Relaxed crystal structures

Li5SbSe (P4/mmm), relaxed in r2SCAN:
{"group": "P4/mmm", "cell": {"a": 4.392, "c": 6.487}, "sites": [["Li", "1a", 0, 0, 0], ["Li", "4i", 0, 0.5, 0.2777], ["Sb", "1c", 0.5, 0.5, 0], ["Se", "1b", 0, 0, 0.5]]}

Li9Ag3Sb4 (P-43m), relaxed in r2SCAN:
{"group": "P-43m", "cell": {"a": 6.598}, "sites": [["Li", "1a", 0, 0, 0], ["Ag", "3c", 0, 0.5, 0.5], ["Sb", "4e", 0.2448, 0.2448, 0.2448], ["Li", "1b", 0.5, 0.5, 0.5], ["Li", "3d", 0.5, 0, 0], ["Li", "4e", 0.7445, 0.7445, 0.7445]]}
